Relaxed structures from a DFT study of these cases:
- solid Ni(C6H14PSe2)2 (C6H14PSe2 has SMILES CC(C)P(=[Se])([Se-])C(C)C); molecular crystal, 2 formula units per primitive cell
- gaseous Ni(C6H14PSe2)2 (C6H14PSe2 has SMILES CC(C)P(=[Se])([Se-])C(C)C); 2 formula units per primitive cell

They can include metastable forms, forms that only their symmetry keeps from distorting, and reference structures, such as a clean host or a free molecule. Many lattices were held, and may come from another functional.

The crystal (Ni(C6H14PSe2)2), relaxed in rev-vdW-DF2 with the lattice free:
{"group": "P2_1/c", "cell": {"a": 9.289, "b": 10.806, "c": 12.785, "beta": 128.28}, "sites": [["C", "4e", 0.0162, 0.1789, 0.2197], ["C", "4e", 0.0755, 0.1731, 0.5963], ["C", "4e", 0.0813, 0.1918, 0.1358], ["C", "4e", 0.2511, 0.0659, 0.9893], ["C", "4e", 0.3816, 0.1399, 0.1179], ["C", "4e", 0.4205, 0.5967, 0.3078], ["H", "4e", 0.0067, 0.6348, 0.4555], ["H", "4e", 0.0158, 0.0818, 0.2457], ["H", "4e", 0.0654, 0.6377, 0.9573], ["H", "4e", 0.1058, 0.2319, 0.3129], ["H", "4e", 0.1059, 0.0925, 0.9325], ["H", "4e", 0.1144, 0.1619, 0.5311], ["H", "4e", 0.1237, 0.7166, 0.3364], ["H", "4e", 0.1671, 0.1151, 0.6855], ["H", "4e", 0.2646, 0.5339, 0.5121], ["H", "4e", 0.2904, 0.0811, 0.9247], ["H", "4e", 0.3233, 0.6507, 0.2166], ["H", "4e", 0.3716, 0.2401, 0.096], ["H", "4e", 0.3829, 0.6062, 0.3739], ["H", "4e", 0.4082, 0.0016, 0.7803], ["Ni", "2d", 0.5, 0, 0.5], ["P", "4e", 0.3124, 0.123, 0.2245], ["Se", "4e", 0.3199, 0.5719, 0.7782], ["Se", "4e", 0.4866, 0.6971, 0.073]]}

A free molecule (12 C, 28 H, 1 Ni, 2 P and 4 Se atoms), relaxed in rev-vdW-DF2:
47
pbc="F F F"
H -4.582 -1.273 3.543
H -4.211 -2.958 3.971
H -4.172 -2.453 2.267
H -1.845 -3.81 4.03
H -0.512 -2.833 3.351
H -1.751 -3.515 2.271
H -1.847 1.673 4.28
H -3.51 2.302 4.212
H -3.223 0.634 4.751
H -3.399 2.944 1.794
H -2.777 1.8 0.569
H -1.671 2.486 1.784
H 4.582 1.273 -3.543
H 4.211 2.958 -3.971
H 4.172 2.453 -2.267
H 1.845 3.81 -4.03
H 0.512 2.833 -3.351
H 1.751 3.515 -2.271
H 1.847 -1.673 -4.28
H 3.51 -2.302 -4.212
H 3.223 -0.634 -4.751
H 3.399 -2.944 -1.794
H 2.777 -1.8 -0.569
H 1.671 -2.486 -1.784
H -2.246 -1.378 4.437
H -4.038 0.604 2.377
H 2.246 1.378 -4.437
H 4.038 -0.604 -2.377
Se 0.194 0.011 2.349
Se -2.05 -1.155 0.154
Se -0.194 -0.011 -2.349
Se 2.05 1.155 -0.154
C -3.94 -2.131 3.295
C -1.582 -3.067 3.262
C -2.89 1.408 4.044
C -2.695 2.116 1.619
C 3.94 2.131 -3.295
C 1.582 3.067 -3.262
C 2.89 -1.408 -4.044
C 2.695 -2.116 -1.619
C -2.447 -1.817 3.442
C -3.014 0.97 2.58
C 2.447 1.817 -3.442
C 3.014 -0.97 -2.58
P -1.933 -0.501 2.241
P 1.933 0.501 -2.241
Ni 0 0 0

A free molecule (12 C, 28 H, 1 Ni, 2 P and 4 Se atoms), relaxed in rev-vdW-DF2:
47
pbc="F F F"
H -4.217 -1.636 3.804
H -3.413 -3.057 4.51
H -3.487 -2.873 2.743
H -0.909 -3.229 4.628
H 0.125 -2.065 3.749
H -0.87 -3.229 2.841
H -2.368 2.012 3.93
H -4.137 2.167 3.813
H -3.43 0.752 4.622
H -4.177 2.375 1.317
H -3.259 1.237 0.289
H -2.39 2.394 1.326
H 4.338 1.478 -3.761
H 3.669 2.9 -4.592
H 3.622 2.814 -2.817
H 1.04 3.316 -3.113
H 1.193 3.206 -4.89
H 0.036 2.158 -4.018
H 2.284 -2.065 -3.786
H 4.032 -2.304 -3.548
H 3.454 -0.909 -4.485
H 3.907 -2.356 -1.048
H 2.995 -1.107 -0.149
H 2.125 -2.279 -1.169
H -1.95 -0.956 4.623
H -4.181 0.092 2.321
H 2.092 0.881 -4.686
H 4.102 -0.144 -2.184
Se 0.058 0.632 2.232
Se -1.778 -1.452 0.362
Se -0.155 -0.447 -2.353
Se 1.678 1.645 -0.482
C -3.365 -2.323 3.69
C -0.842 -2.587 3.735
C -3.303 1.448 3.78
C -3.276 1.744 1.264
C 3.525 2.218 -3.739
C 1.031 2.623 -3.969
C 3.239 -1.542 -3.612
C 3.042 -1.674 -1.09
C -2.012 -1.601 3.727
C -3.292 0.742 2.42
C 2.136 1.575 -3.826
C 3.185 -0.751 -2.3
P -1.857 -0.429 2.298
P 1.817 0.505 -2.346
Ni -0.056 0.101 -0.061
